Relaxed point defects in CuIn2AsSe2 (I-4m2)

Each is one defect in a periodic cell, named by the atoms that it adds and removes. Nearby atoms may have rearranged, and its site needn't be the most stable one. Unless it was free, the lattice is the bulk crystal's, which may come from another functional.

In in place of one Se atom (As9Cu9In19Se17, charge -3), relaxed in r2SCAN+rVV10:
54
Lattice="-6.2835 -6.2835 -8.7253 -6.2835 6.2835 -8.7253 6.2835 -6.2835 -8.7253" pbc="T T T"
In -4.249 -8.28 -23.143
As -6.283 -4.187 -21.835
In -6.282 -5.955 -19.878
In -6.287 -2.413 -19.882
Se -3.922 -6.308 -18.606
Se -8.651 -2.071 -18.616
Se -3.919 -2.051 -18.621
Cu -3.491 -4.175 -17.673
Cu -0.001 -12.531 -17.43
Cu 0.001 -8.394 -17.426
In -6.285 -4.188 -17.376
Cu -0.004 -4.178 -17.397
Se -6.286 0.031 -16.267
Se -2.077 -8.347 -16.183
Se -10.49 -0.034 -16.182
Se -2.08 -0.023 -16.185
Se -1.93 -4.183 -15.922
In -6.271 -5.968 -15.092
In -6.296 -2.41 -15.088
In -2.094 -10.472 -14.636
In -2.036 -6.382 -14.422
In 2.038 -6.39 -14.425
In -2.039 -1.987 -14.423
As -4.327 -6.275 -13.197
As -8.242 -2.107 -13.195
As -4.332 -2.103 -13.204
As -8.339 2.084 -13.108
As -4.227 2.091 -13.109
As 0.001 -6.506 -12.766
As -0.003 -1.865 -12.764
In -8.363 -4.197 -11.629
In -4.207 -4.187 -11.63
In -8.255 -0.057 -11.6
In -4.314 -0.052 -11.607
In -0.001 -4.187 -11.543
Se -6.285 -4.177 -9.977
Se -2.158 -4.19 -9.98
Se 2.156 -4.174 -9.978
Se -6.282 0.015 -9.898
Se -2.361 -0.038 -9.888
Se -6.287 4.198 -9.902
Cu -2.793 2.084 -8.94
Cu -2.116 -6.254 -8.702
Cu 2.111 -6.236 -8.705
Cu -2.109 -2.136 -8.692
Cu 2.107 -2.122 -8.684
Se -4.204 -2.073 -7.459
Se -0.003 -2.132 -7.527
Se -4.361 2.095 -7.196
In 0 -4.2 -5.986
In -4.188 -4.195 -5.911
As -1.952 0.006 -4.481
In -1.967 -2.05 -2.89
In 1.965 -2.047 -2.883

In in place of one Se atom (As9Cu9In19Se17, charge -2, atomic moments summing to 0.6 μB), relaxed in r2SCAN+rVV10:
54
Lattice="-6.2835 -6.2835 -8.7253 -6.2835 6.2835 -8.7253 6.2835 -6.2835 -8.7253" pbc="T T T"
In -4.229 -8.301 -23.167
As -6.283 -4.183 -21.785
In -6.284 -6.045 -19.941
In -6.284 -2.327 -19.932
Se -3.968 -6.317 -18.625
Se -8.609 -2.048 -18.633
Se -3.958 -2.036 -18.632
Cu -3.539 -4.175 -17.695
Cu 0.001 -12.528 -17.429
Cu -0.001 -8.394 -17.424
Cu -0.001 -4.176 -17.407
In -6.283 -4.194 -17.316
Se -6.284 0.051 -16.277
Se -2.068 -8.364 -16.161
Se -10.502 -0.018 -16.158
Se -2.064 -0.008 -16.158
Se -1.951 -4.186 -15.971
In -6.273 -6.028 -15.087
In -6.297 -2.359 -15.087
In -2.055 -6.367 -14.443
In 2.055 -6.373 -14.445
In -2.061 -2.01 -14.445
As -4.329 -6.269 -13.194
As -8.239 -2.114 -13.194
As -4.336 -2.11 -13.201
As -8.338 2.081 -13.081
As -4.23 2.089 -13.082
As 0 -6.453 -12.813
As -0.004 -1.923 -12.816
In -8.36 -4.196 -11.619
In -4.213 -4.188 -11.62
In -8.26 -0.071 -11.595
In -4.306 -0.065 -11.601
In -0.002 -4.188 -11.504
Se -6.286 -4.177 -9.97
Se -2.165 -4.185 -9.969
Se 2.161 -4.174 -9.969
Se -6.281 0.008 -9.898
Se -2.317 -0.042 -9.9
Se -6.287 4.205 -9.903
Cu -2.744 2.095 -8.965
Cu -2.135 -6.242 -8.688
Cu 2.135 -6.229 -8.688
Cu -2.128 -2.135 -8.679
Cu 2.125 -2.125 -8.676
Se -0.003 -2.158 -7.538
Se -4.217 -2.089 -7.436
Se -4.335 2.093 -7.245
In -0.001 -4.203 -5.968
In -4.18 -4.196 -5.871
In 4.181 -4.188 -5.871
As -1.952 0.011 -4.476
In -1.975 -2.041 -2.885
In 1.972 -2.037 -2.88

In in place of one As atom (As8Cu9In19Se18, charge -2), loosely relaxed in r2SCAN+rVV10:
54
Lattice="-6.2835 -6.2835 -8.7253 -6.2835 6.2835 -8.7253 6.2835 -6.2835 -8.7253" pbc="T T T"
In -6.291 -4.198 -22.007
In -2.105 -6.26 -20.241
In -6.278 -6.128 -20.178
In -6.284 -2.275 -20.173
In -2.107 -2.127 -20.247
Se -4.154 -6.273 -18.608
Se -8.414 -2.096 -18.612
Se -4.155 -2.099 -18.614
Cu 0 -8.378 -17.44
Cu -4.148 -4.189 -17.39
Cu 0 -4.18 -17.42
Cu 0.001 -0.009 -17.439
Se -2.156 -8.338 -16.329
Se -10.41 -0.055 -16.327
Se -2.156 -0.061 -16.331
Se -6.282 -4.193 -16.203
Se -6.284 0.012 -16.209
Se -2.063 -4.195 -16.141
In -2.043 -6.35 -14.623
In -6.28 -2.087 -14.624
In -10.519 -2.042 -14.621
In -2.043 -2.046 -14.621
As -4.175 -6.305 -13.079
As -8.386 -2.076 -13.08
As -4.175 -2.076 -13.078
As -8.363 2.088 -13.092
As -4.217 2.087 -13.092
As 0 -6.409 -13.013
As 0.002 -1.99 -13.017
In -0.001 -4.199 -11.707
In -4.184 -4.192 -11.547
In 4.185 -4.191 -11.547
In -4.176 0.024 -11.515
In -4.175 4.156 -11.523
Se -6.283 -4.191 -9.953
Se -2.057 -4.183 -10.014
Se 2.057 -4.187 -10.015
Se -6.283 4.182 -9.955
Se -6.282 0.014 -9.941
Se -2.123 0.018 -9.887
Cu -2.026 -6.25 -8.787
Cu 2.026 -6.254 -8.786
Cu -2.024 -2.111 -8.789
Cu 2.027 -2.12 -8.784
Cu -2.134 2.099 -8.665
Se -4.126 -2.045 -7.605
Se 0 -2.108 -7.488
Se -4.22 2.092 -7.416
In -4.124 -4.191 -6.049
In 4.109 -4.204 -6.048
In -0.007 -4.191 -5.874
In -4.24 -0.06 -5.896
In 0.001 -0.015 -5.896
As -2.107 -0.021 -4.353

In in place of one As atom (As8Cu9In19Se18, charge -1, atomic moments summing to 0.7 μB), loosely relaxed in r2SCAN+rVV10:
54
Lattice="-6.2835 -6.2835 -8.7253 -6.2835 6.2835 -8.7253 6.2835 -6.2835 -8.7253" pbc="T T T"
In -6.284 -4.198 -21.948
In -2.117 -6.27 -20.244
In -6.27 -6.181 -20.158
In -6.294 -2.22 -20.153
In -10.448 -2.114 -20.249
In -2.124 -2.112 -20.25
Se -4.151 -6.277 -18.592
Se -8.417 -2.101 -18.595
Se -4.159 -2.104 -18.601
Cu -4.153 -4.191 -17.376
Cu 0 -4.176 -17.419
Se -2.145 -8.314 -16.336
Se -10.42 -0.076 -16.333
Se -2.145 -0.067 -16.328
Se -6.283 -4.196 -16.196
Se -2.063 -4.192 -16.154
Se -6.283 0.015 -16.195
In -2.049 -6.325 -14.612
In -6.281 -2.091 -14.622
In -2.05 -2.064 -14.612
As -4.178 -6.299 -13.076
As -8.384 -2.079 -13.079
As -4.18 -2.082 -13.079
As -8.416 2.09 -13.104
As -4.155 2.089 -13.104
As 0 -6.388 -13.018
As 0.003 -2.01 -13.021
In 0 -4.199 -11.686
In -4.186 -4.19 -11.542
In 4.186 -4.189 -11.544
In -4.162 0.012 -11.519
Se -2.061 -4.184 -10.005
Se 2.062 -4.191 -10.006
Se -6.28 0.036 -9.965
Se -6.287 4.17 -9.974
Se -6.284 -4.189 -9.948
Se -2.121 0.016 -9.877
Cu 2.026 -6.257 -8.788
Cu -2.022 -6.25 -8.788
Cu -2.027 -2.114 -8.788
Cu 2.021 -2.128 -8.784
Cu -6.284 -2.071 -8.738
Cu -6.284 6.261 -8.728
Cu -2.13 2.093 -8.65
Se -4.141 -2.037 -7.607
Se -0.003 -2.115 -7.473
Se -4.22 2.087 -7.429
In -4.142 -4.203 -6.133
In 4.139 -4.187 -6.13
In -0.002 -4.193 -5.867
In -4.234 -0.043 -5.887
In 0.001 -0.015 -5.892
In -4.229 4.216 -5.888
As -2.105 -0.014 -4.353

In in place of one Cu atom (As9Cu8In19Se18, charge +2), relaxed in r2SCAN+rVV10:
54
Lattice="-6.2835 -6.2835 -8.7253 -6.2835 6.2835 -8.7253 6.2835 -6.2835 -8.7253" pbc="T T T"
As -6.279 -4.192 -21.772
In -10.379 -2.12 -20.339
In -2.181 -2.122 -20.34
In -2.116 -6.29 -20.235
In -6.28 -2.083 -20.24
Se -4.189 -6.274 -18.652
Se -8.381 -2.11 -18.666
Se -4.179 -2.105 -18.665
Cu -4.201 -8.362 -17.452
Cu -4.207 -4.192 -17.446
Cu -0.004 -8.298 -17.344
Cu -0.006 -4.286 -17.344
Se -6.282 -0.004 -16.255
Se -2.119 -8.373 -16.219
Se -6.288 -4.195 -16.243
Se -2.119 -4.203 -16.218
Se -10.355 -0.007 -16.144
Se -2.209 0.001 -16.142
In -6.282 -2.102 -14.686
In -2.081 -10.396 -14.578
In -2.088 -6.289 -14.624
In -2.085 -2.177 -14.583
As -4.206 -6.287 -13.099
As 0.002 -6.287 -13.073
As -8.357 -2.06 -13.106
As -4.208 -2.059 -13.104
As 0.002 -2.096 -13.054
As -8.354 2.05 -13.106
As -4.207 2.051 -13.104
In -4.103 -4.171 -11.614
In 4.1 -4.174 -11.617
In 0 -4.204 -11.52
In -4.169 -0.005 -11.508
In 0.003 -0.005 -11.501
Se -6.287 -3.991 -10.044
Se -6.28 3.983 -10.045
Se -2.101 -4.167 -9.946
Se 2.101 -4.162 -9.947
Se -6.285 -0.006 -9.946
Se -2.091 0.003 -9.932
Cu -2.043 -6.279 -8.815
Cu 2.046 -6.274 -8.813
Cu -2.087 -2.081 -8.728
Cu -2.086 2.083 -8.726
Se -4.169 -2.093 -7.497
Se -0.001 -2.099 -7.524
Se -4.17 2.076 -7.502
In 0.004 -4.192 -5.963
In 0.002 -0.01 -5.955
In -4.195 -4.118 -5.857
In -4.195 -0.008 -5.903
In -4.195 4.098 -5.861
As -2.077 -0.006 -4.377
In 0.001 -0.005 -0.085

Se in place of one As atom (As24Cu25In50Se51, charge +1), relaxed in r2SCAN+rVV10:
150
Lattice="-10.4726 -10.4726 -8.7253 -10.4726 10.4726 -8.7253 10.4726 -10.4726 -8.7253" pbc="T T T"
In -8.356 -12.586 -23.372
In -8.285 -8.38 -23.436
As -6.273 -12.579 -21.816
Se -10.474 -8.381 -21.816
As -6.286 -8.379 -21.791
In -6.271 -10.495 -20.258
In -14.672 -6.261 -20.257
In -6.27 -6.263 -20.258
In -10.472 -6.193 -20.193
Se -4.182 -14.659 -18.671
Se -4.186 -10.468 -18.674
Se -8.366 -10.448 -18.664
Se -12.576 -6.298 -18.664
Se -8.367 -6.298 -18.664
Se -4.185 -6.282 -18.674
Se -16.76 -2.09 -18.672
Se -12.566 -2.096 -18.674
Se -8.376 -2.097 -18.673
Se -4.182 -2.09 -18.671
Cu -8.378 -12.554 -17.453
Cu -4.189 -12.562 -17.455
Cu -4.183 -8.375 -17.453
Cu -12.566 -4.193 -17.453
Cu -8.378 -4.193 -17.451
Cu -4.188 -4.187 -17.455
Cu -4.176 -16.754 -17.45
Cu -12.569 -8.373 -17.413
Cu -8.374 -8.37 -17.414
Se -2.073 -16.746 -16.233
Se -6.283 -12.563 -16.231
Se -2.094 -12.562 -16.233
Se -10.471 -8.378 -16.208
Se -6.27 -8.378 -16.219
Se -2.092 -8.379 -16.228
Se -14.662 -4.192 -16.233
Se -10.472 -4.191 -16.225
Se -6.282 -4.192 -16.23
Se -2.093 -4.195 -16.233
Se -18.875 -0.012 -16.235
Se -14.672 0 -16.232
Se -10.473 0 -16.232
Se -6.273 0.001 -16.23
Se -2.069 -0.012 -16.233
In -14.649 -2.096 -14.65
In -2.19 2.092 -14.709
In -2.115 -14.646 -14.646
In 2.118 -14.646 -14.647
In -6.283 -10.476 -14.638
In -2.096 -10.47 -14.642
In 2.096 -10.47 -14.642
In -14.662 -6.281 -14.639
In -10.473 -6.278 -14.631
In -6.283 -6.281 -14.638
In -2.096 -6.289 -14.642
In 2.096 -6.288 -14.642
In -10.472 -2.091 -14.644
In -6.295 -2.095 -14.648
In -2.116 -2.113 -14.646
In -14.66 2.094 -14.647
In -10.474 2.094 -14.646
In -6.288 2.094 -14.646
As -4.199 -14.65 -13.09
As 0.001 -14.664 -13.113
As 4.201 -14.651 -13.09
As -8.376 -10.474 -13.09
As -4.189 -10.469 -13.09
As 0 -10.473 -13.094
As 4.189 -10.469 -13.09
As -12.57 -6.281 -13.09
As -8.376 -6.28 -13.09
As -4.189 -6.286 -13.09
As 0 -6.286 -13.093
As 4.189 -6.287 -13.09
As -12.565 -2.094 -13.091
As -8.38 -2.094 -13.09
As -4.199 -2.105 -13.09
As 0 -2.095 -13.113
As -12.571 2.094 -13.09
As -8.378 2.094 -13.089
As -4.189 2.094 -13.065
In -8.375 -12.568 -11.542
In -4.19 -12.554 -11.53
In 0.001 -12.561 -11.533
In 4.193 -12.554 -11.529
In -8.373 -8.377 -11.547
In -4.187 -8.378 -11.533
In 0.001 -8.379 -11.531
In 4.188 -8.378 -11.533
In -12.568 -4.187 -11.541
In -8.376 -4.187 -11.54
In -4.19 -4.201 -11.529
In 0.001 -4.198 -11.532
In 4.192 -4.202 -11.529
In 0.002 -0.096 -11.465
In -12.564 -0.001 -11.538
In -8.38 -0.001 -11.538
In -4.2 -0.022 -11.532
In -12.564 4.189 -11.538
In -8.38 4.189 -11.538
Se -10.472 -8.372 -9.967
Se -6.288 -8.374 -9.951
Se 6.29 -8.375 -9.95
Se -10.472 -4.168 -9.956
Se -10.472 0.011 -9.953
Se -10.472 4.187 -9.954
Se -10.472 8.366 -9.959
Se -2.095 -8.374 -9.946
Se 2.096 -8.374 -9.946
Se -6.288 -4.186 -9.945
Se -2.093 -4.179 -9.948
Se 2.095 -4.178 -9.948
Se -6.286 0.006 -9.949
Se -2.103 0.023 -9.938
Se -6.285 4.191 -9.949
Cu -10.476 -6.27 -8.766
Cu -6.298 -10.468 -8.726
Cu -2.099 -10.471 -8.727
Cu 2.099 -10.472 -8.726
Cu 6.299 -10.468 -8.724
Cu -6.3 -6.281 -8.724
Cu -2.101 -6.277 -8.726
Cu 2.098 -6.277 -8.726
Cu -10.473 -2.078 -8.73
Cu -6.284 -2.089 -8.73
Cu -2.094 -2.082 -8.727
Cu -10.473 2.099 -8.726
Cu -6.29 2.098 -8.726
Cu -10.473 6.277 -8.732
Cu -6.284 6.285 -8.73
Se -8.404 -6.273 -7.508
Se -4.201 -6.283 -7.506
Se -0.001 -6.283 -7.506
Se 4.197 -6.283 -7.505
Se -8.379 -2.089 -7.508
Se -4.19 -2.091 -7.506
Se 0 -2.091 -7.5
Se -8.381 2.095 -7.502
Se -4.202 2.095 -7.494
Se -8.379 6.277 -7.509
In -4.176 -4.189 -5.924
In 0.001 -4.193 -5.919
In 4.177 -4.188 -5.924
In -4.189 -0.003 -5.913
In 0 -0.006 -5.906
As -2.091 -4.19 -4.365
As 2.093 -4.19 -4.365
As -2.096 -0.002 -4.365
In -2.096 -2.096 -2.816
In -2.099 2.095 -2.822
Cu 0.001 -0.003 -0.043

One Cu vacancy (As25Cu24In50Se50, charge -1), relaxed in r2SCAN+rVV10:
149
Lattice="-10.4726 -10.4726 -8.7253 -10.4726 10.4726 -8.7253 10.4726 -10.4726 -8.7253" pbc="T T T"
In -8.375 -12.517 -23.409
In -8.375 -8.428 -23.41
As -6.299 -12.575 -21.815
As -10.472 -8.379 -21.841
As -6.3 -8.372 -21.817
In -6.283 -10.473 -20.27
In -14.659 -6.284 -20.263
In -10.472 -6.302 -20.278
In -6.285 -6.282 -20.262
Se -4.187 -14.668 -18.673
Se -8.381 -10.47 -18.685
Se -4.191 -10.47 -18.672
Se -12.562 -6.285 -18.677
Se -8.383 -6.285 -18.677
Se -4.19 -6.273 -18.673
Se -16.758 -2.077 -18.667
Se -12.572 -2.093 -18.674
Se -8.376 -2.093 -18.673
Se -4.19 -2.077 -18.667
Cu -4.192 -12.57 -17.451
Cu -12.563 -8.38 -17.451
Cu -8.384 -8.381 -17.451
Cu -4.193 -8.371 -17.451
Cu -16.763 -4.174 -17.449
Cu -12.57 -4.191 -17.449
Cu -8.38 -4.191 -17.449
Cu -4.186 -4.174 -17.448
Cu -16.8 0.002 -17.377
Cu -4.152 0.001 -17.372
Se -18.917 0 -16.275
Se -2.035 -0.001 -16.276
Se -2.082 -16.766 -16.231
Se -6.287 -12.563 -16.224
Se -2.095 -12.572 -16.226
Se -10.473 -8.382 -16.214
Se -6.288 -8.384 -16.223
Se -2.096 -8.374 -16.225
Se -14.665 -4.189 -16.221
Se -10.475 -4.195 -16.22
Se -6.284 -4.189 -16.221
Se -2.086 -4.181 -16.229
Se -14.663 0 -16.226
Se -10.478 0 -16.218
Se -6.292 0 -16.227
In -2.1 -2.045 -14.683
In -2.096 2.043 -14.686
In -2.095 -14.68 -14.65
In 2.093 -14.678 -14.649
In -6.3 -10.474 -14.624
In -2.096 -10.474 -14.644
In 2.095 -10.472 -14.644
In -10.473 -6.288 -14.624
In -6.287 -6.289 -14.636
In -2.095 -6.268 -14.648
In 2.093 -6.266 -14.649
In -14.671 -2.092 -14.636
In -10.474 -2.1 -14.634
In -6.276 -2.092 -14.635
In -14.67 2.091 -14.635
In -10.473 2.098 -14.634
In -6.275 2.089 -14.635
As -4.185 -14.659 -13.09
As -0.001 -14.662 -13.09
As 4.183 -14.658 -13.09
As -8.378 -10.473 -13.06
As -4.187 -10.473 -13.089
As -0.001 -10.474 -13.087
As 4.186 -10.472 -13.089
As -12.573 -6.303 -13.077
As -8.373 -6.305 -13.078
As -4.186 -6.287 -13.088
As -0.001 -6.285 -13.089
As 4.184 -6.287 -13.089
As -12.573 -2.1 -13.085
As -8.375 -2.102 -13.085
As -4.175 -2.103 -13.089
As -0.001 -2.096 -13.115
As -12.571 2.102 -13.084
As -8.374 2.101 -13.084
As -4.172 2.1 -13.093
In 0.001 -4.173 -11.55
In 0.001 -0.001 -11.566
In -4.204 -12.568 -11.53
In -0.001 -12.572 -11.533
In 4.201 -12.567 -11.53
In -12.518 -8.38 -11.483
In -8.428 -8.382 -11.484
In -4.203 -8.379 -11.528
In 0 -8.376 -11.533
In 4.204 -8.379 -11.528
In -12.562 -4.202 -11.536
In -8.382 -4.204 -11.536
In -4.188 -4.192 -11.534
In 4.189 -4.191 -11.535
In -12.571 0.001 -11.537
In -8.373 0 -11.537
In -4.188 0 -11.546
In -12.565 4.204 -11.536
In -8.38 4.202 -11.536
Se -10.472 0.01 -9.951
Se -2.09 0.003 -9.96
Se -10.473 -8.455 -9.892
Se -6.286 -8.388 -9.941
Se -2.098 -8.373 -9.948
Se 2.097 -8.373 -9.948
Se 6.286 -8.39 -9.94
Se -10.472 -4.188 -9.943
Se -6.285 -4.193 -9.947
Se -2.089 -4.182 -9.95
Se 2.091 -4.183 -9.95
Se -6.28 0.004 -9.947
Se -10.472 4.204 -9.948
Se -6.282 4.2 -9.949
Se -10.473 8.465 -9.894
Cu -10.471 -6.326 -8.798
Cu -10.475 6.337 -8.792
Cu -2.097 -10.47 -8.724
Cu 2.087 -10.47 -8.723
Cu -6.291 -6.291 -8.722
Cu -2.097 -6.277 -8.722
Cu 2.095 -6.277 -8.721
Cu 6.29 -6.293 -8.721
Cu -10.474 -2.088 -8.73
Cu -6.281 -2.095 -8.726
Cu -2.09 -2.086 -8.725
Cu 2.089 -2.087 -8.725
Cu -10.474 2.108 -8.729
Cu -6.281 2.103 -8.726
Se -8.391 -6.291 -7.505
Se -4.193 -6.282 -7.494
Se -0.001 -6.278 -7.494
Se 4.191 -6.283 -7.493
Se -8.379 -2.098 -7.501
Se -4.187 -2.089 -7.498
Se -0.001 -2.09 -7.488
Se -8.378 2.101 -7.501
Se -4.186 2.09 -7.499
Se -8.39 6.293 -7.505
In -4.187 -4.184 -5.909
In -0.002 -4.185 -5.899
In 4.185 -4.184 -5.908
In -4.174 0 -5.899
In -0.001 0 -5.882
In -4.187 4.184 -5.91
As -2.1 -4.166 -4.351
As 2.097 -4.169 -4.351
As -2.097 0.001 -4.335
In -2.048 -2.089 -2.757
In 2.045 -2.092 -2.757

As in place of one Se atom (As26Cu25In50Se49, charge -1), relaxed in r2SCAN+rVV10:
150
Lattice="-10.4726 -10.4726 -8.7253 -10.4726 10.4726 -8.7253 10.4726 -10.4726 -8.7253" pbc="T T T"
In -8.381 -8.379 -23.356
As -6.272 -12.578 -21.827
As -10.474 -8.378 -21.799
As -6.275 -8.379 -21.812
In -6.279 -10.487 -20.269
In -14.666 -6.271 -20.267
In -6.277 -6.271 -20.269
In -10.475 -10.468 -20.226
In -10.474 -6.288 -20.227
Se -4.189 -14.655 -18.675
Se -8.35 -10.462 -18.678
Se -4.185 -10.471 -18.677
Se -12.594 -6.284 -18.674
Se -8.35 -6.283 -18.677
Se -4.183 -6.279 -18.677
Se -16.753 -2.096 -18.673
Se -12.568 -2.099 -18.671
Se -8.374 -2.09 -18.675
Se -4.189 -2.095 -18.674
Cu -4.182 -16.754 -17.458
Cu -8.385 -12.557 -17.45
Cu -4.168 -8.375 -17.457
Cu -8.379 -4.187 -17.455
Cu -4.192 -12.563 -17.447
Cu -8.359 -8.37 -17.412
Cu -16.75 -4.187 -17.443
Cu -12.547 -4.191 -17.438
Cu -4.188 -4.187 -17.446
As -10.474 -8.38 -16.401
Se -2.091 -16.757 -16.223
Se -6.288 -12.554 -16.224
Se -2.094 -12.566 -16.222
Se -6.249 -8.379 -16.222
Se -2.085 -8.378 -16.217
Se -14.652 -4.203 -16.223
Se -10.462 -4.171 -16.214
Se -6.285 -4.203 -16.225
Se -2.091 -4.19 -16.222
Se -18.855 0.001 -16.223
Se -14.666 -0.003 -16.231
Se -10.472 0.003 -16.225
Se -6.279 -0.003 -16.231
Se -2.091 0.001 -16.223
In -10.472 -10.358 -14.768
In -10.472 -6.404 -14.768
In -14.652 -2.106 -14.65
In -6.295 -2.106 -14.651
In -2.094 -14.662 -14.635
In 2.094 -14.663 -14.635
In -6.323 -10.464 -14.621
In -2.103 -10.474 -14.634
In 2.1 -10.474 -14.634
In -14.623 -6.295 -14.621
In -6.323 -6.294 -14.621
In -2.102 -6.283 -14.633
In 2.101 -6.283 -14.633
In -10.473 -2.103 -14.646
In -2.094 -2.095 -14.634
In 2.093 -2.094 -14.634
In -14.661 2.092 -14.648
In -10.473 2.093 -14.644
In -6.286 2.094 -14.648
In -2.094 2.094 -14.631
As -4.201 -14.652 -13.101
As 0 -14.672 -13.079
As 4.201 -14.652 -13.101
As -8.431 -10.486 -13.101
As -4.202 -10.474 -13.093
As -0.002 -10.476 -13.088
As 4.201 -10.473 -13.094
As -12.515 -6.274 -13.102
As -8.431 -6.273 -13.101
As -4.202 -6.285 -13.093
As -0.001 -6.28 -13.087
As 4.202 -6.284 -13.094
As -12.564 -2.097 -13.088
As -8.382 -2.096 -13.088
As -4.202 -2.106 -13.102
As -0.001 -2.084 -13.079
As -12.567 2.093 -13.089
As -8.379 2.094 -13.089
As -4.2 2.094 -13.087
In -8.371 -8.379 -11.572
In -8.375 -12.551 -11.545
In -4.188 -12.564 -11.534
In 0 -12.571 -11.53
In 4.191 -12.563 -11.536
In -4.193 -8.379 -11.539
In 0 -8.378 -11.535
In 4.194 -8.378 -11.54
In -12.567 -4.207 -11.546
In -8.376 -4.206 -11.546
In -4.189 -4.194 -11.535
In 0 -4.185 -11.53
In 4.191 -4.193 -11.536
In -12.569 -0.006 -11.538
In -8.378 -0.005 -11.538
In -4.196 -0.015 -11.544
In -12.566 4.192 -11.538
In -8.376 4.193 -11.537
Se -10.472 -8.376 -9.972
Se -6.286 -8.376 -9.956
Se -2.096 -8.378 -9.951
Se 2.097 -8.373 -9.952
Se 6.288 -8.375 -9.957
Se -10.472 -4.187 -9.954
Se -10.474 0 -9.952
Se -6.289 0.001 -9.951
Se -2.125 0.003 -9.951
Se -10.471 4.195 -9.952
Se -10.471 8.381 -9.954
Se -6.282 -4.183 -9.948
Se -2.097 -4.185 -9.948
Se 2.098 -4.181 -9.949
Se -6.287 4.194 -9.95
Cu -10.473 -10.464 -8.735
Cu -6.291 -10.469 -8.731
Cu -2.095 -10.474 -8.727
Cu 2.095 -10.468 -8.727
Cu 6.291 -10.468 -8.732
Cu -10.473 -6.287 -8.735
Cu -6.291 -6.283 -8.731
Cu -2.096 -6.282 -8.728
Cu 2.095 -6.277 -8.728
Cu -10.474 -2.095 -8.727
Cu -6.282 -2.092 -8.72
Cu -2.083 -2.093 -8.718
Cu -10.477 2.097 -8.733
Cu -6.313 2.097 -8.731
Cu -2.118 2.096 -8.683
Cu -10.47 6.29 -8.726
Se -8.383 -6.285 -7.498
Se -4.193 -6.283 -7.506
Se 0 -6.289 -7.5
Se 4.193 -6.281 -7.506
Se -8.38 -2.094 -7.497
Se -4.184 -2.082 -7.499
Se 0.002 -2.116 -7.489
Se -8.395 2.095 -7.492
Se -4.229 2.094 -7.499
Se -8.377 6.283 -7.496
In -4.179 -4.181 -5.925
In 0 -4.185 -5.92
In 4.179 -4.18 -5.925
In -4.151 0.009 -5.897
As -2.091 -4.189 -4.362
As 2.091 -4.189 -4.362
As -2.042 -0.013 -4.377
In -2.095 -2.079 -2.82
In -2.099 2.093 -2.847
